Relaxed structures: In0.3125Ga0.6875As/In0.125Ga0.875As0.75Sb0.25 on GaAs(001)

Each layer is strained to the substrate's lattice, and an alloy is one quasirandom cell.

A superlattice of the two layers (As43Ga35In13Sb5), relaxed in r2SCAN:
96
Lattice="7.9917 0 0 0 7.9917 0 0 0 35.6751" pbc="T T T"
In 0.027 7.931 0.737
In 3.982 0.052 0.812
In 0.03 4.029 0.821
Ga 3.985 3.975 0.819
As 5.908 4.088 2.29
As 2.095 3.974 2.391
As 6.022 7.887 2.357
As 1.982 0.014 2.453
In 6.004 2.008 3.819
Ga 2.022 5.979 3.818
Ga 5.974 5.973 3.804
Ga 2.001 2.006 3.863
As 4.014 5.989 5.241
As 7.977 5.973 5.214
As 3.922 1.991 5.346
As 0.084 2.005 5.359
Ga 4.001 4.021 6.688
Ga 7.988 4.032 6.702
Ga 7.986 7.945 6.698
Ga 4 7.954 6.687
As 5.987 3.996 8.124
As 2.004 4.092 8.06
As 2.014 7.886 8.071
As 5.972 7.987 8.136
In 2.022 2.001 9.568
Ga 5.963 2.006 9.566
Ga 2.022 5.98 9.552
Ga 5.969 5.983 9.558
As 0.013 6.008 10.899
As 7.892 1.969 11.015
As 3.98 5.916 11.006
As 4.087 2.086 11.128
In 0.009 4.026 12.542
Ga 3.994 4.043 12.582
In 0.012 7.945 12.614
In 3.988 7.956 12.612
As 2.069 4 14.115
As 5.922 4.106 14.052
As 5.995 7.88 14.211
As 2.002 0.003 14.279
In 5.981 2.046 15.609
Ga 2.002 2.053 15.614
Ga 1.992 5.946 15.614
Ga 5.998 5.94 15.622
As 4.003 5.891 16.999
As 0.088 2.026 17.124
As 3.895 2.107 17.118
As 7.982 5.957 17.061
Ga 0.001 4.001 18.546
Ga 0.009 7.982 18.478
In 3.981 7.955 18.54
Ga 3.994 4.042 18.566
As 6.102 0.027 20.007
As 6.004 3.98 19.994
As 1.986 4.091 19.951
As 1.878 7.908 20.012
Ga 6.08 6.011 21.372
In 2.009 2.02 21.508
Ga 6.007 1.988 21.468
Ga 1.889 5.982 21.454
Sb 4.014 6.016 22.934
As 7.95 6.004 22.913
As 4.114 1.974 23.028
As 7.89 1.99 22.984
Ga 7.894 4.011 24.299
Ga 7.967 7.984 24.383
Ga 4.011 0.062 24.543
Ga 4.117 3.93 24.461
As 1.934 0.02 25.878
As 6.05 0.004 25.896
Sb 1.939 3.989 25.864
As 6.078 3.996 25.885
Ga 6.109 2.003 27.305
Ga 6.104 5.993 27.289
Ga 1.858 1.919 27.398
Ga 1.877 6.087 27.378
Sb 4.01 2.043 28.808
Sb 4.025 5.956 28.79
As 7.95 1.969 28.899
As 7.948 6.026 28.884
Ga 7.965 3.993 30.283
Ga 7.932 0.007 30.369
Ga 4.019 4.011 30.458
In 4.051 7.983 30.57
As 1.948 4.042 31.727
As 6.043 3.98 31.847
As 1.852 7.938 31.874
As 6.14 0.027 32.045
Ga 1.885 5.944 33.221
Ga 6.1 5.942 33.32
In 1.993 2.043 33.39
Ga 6.03 2.062 33.415
As 0.038 5.938 34.761
Sb 3.953 5.919 34.776
As 7.917 2.023 34.911
As 4.093 2.108 34.926
